Crystal record: CrAg3Te4 (P-43m)

This crystal was built from CrAg3Se4 (P-43m; itself a constructed crystal) by replacing Se by Te.

We optimised the atoms and lattice with plane-wave PBEsol in VASP, keeping the symmetry. For comparison we relaxed it with the machine-learned potential MACE-MPA-0.

Computing times, on virtual CPUs of a shared Intel Xeon server
Method | k-points | One run
PBEsol (VASP) | 6×6×6 | not given
r2SCAN (GPAW) | 6×6×6 | 3.4 min on 8 CPUs
TASK (VASP) | 6×6×6 | not given
HSE06 (VASP) | 4×4×4 | not given
MACE-MPA-0 | n/a | under 1 s on 1 CPU
PBEsol+DMFT (w2dynamics) | 6×6×6 | not given
One run is the wall time to compute the 8-atom cell from scratch, at fixed geometry with those k-points, plus any analysis of its bands, orbitals and charges, which differs between methods. DMFT's k-points and times are for primitive cells, which can have fewer atoms, and one run covers its bands and all the iterations of its loop.

The density of states is a broadened average over interpolated bands, and can be 20% or more from the value at the Fermi level itself. Bulk CrAg3Te4 was computed with parallel spins. At its relaxed geometry under PBEsol, one antiparallel start ends about 95 meV per magnetic atom higher, and no other order was tried.

The crystal is cubic (P-43m). Its primitive cell in JSON:
{"lattice_angstrom": [[6.3241, 0.0, 0.0], [0.0, 6.3241, 0.0], [0.0, 0.0, 6.3241]], "species": ["Cr", "Te", "Te", "Te", "Te", "Ag", "Ag", "Ag"], "fractional": [[0.5, 0.5, 0.5], [0.2643, 0.2643, 0.2643], [0.2643, 0.7357, 0.7357], [0.7357, 0.7357, 0.2643], [0.7357, 0.2643, 0.7357], [0.0, 0.5, 0.5], [0.5, 0.0, 0.5], [0.5, 0.5, 0.0]]}

Property | PBEsol | MACE-MPA-0
Formation energy (eV/atom) | 0.049 | −0.063
Spin moment per atom (μB) | 0.14 | n/a
Volume per atom (Å³) | 31.62 | 35.75
Bulk modulus (GPa) | n/a | 14
Density of states at E_F (states/eV per atom) | 0.45 | n/a

It has no band gap in PBEsol, and the states at the Fermi level are mainly Cr d and Te p. Dynamical mean-field theory (PBEsol+DMFT in w2dynamics; U = 4.5 eV and J = 0.7 eV on Cr d; a static U of 2 eV on Te p) describes the paramagnet at 600 K. Such results depend on U and J, and some true Mott insulators stay metals. The paramagnet is a metal whose quasiparticles are damped, so its mass enhancement is rough. It has a mass enhancement of 3.0 and unscreened d moments of up to 1.9 μB.

At 0 K, MACE-MPA-0 finds no imaginary vibration in a supercell of 64 atoms. In PBEsol it is unstable against its elements.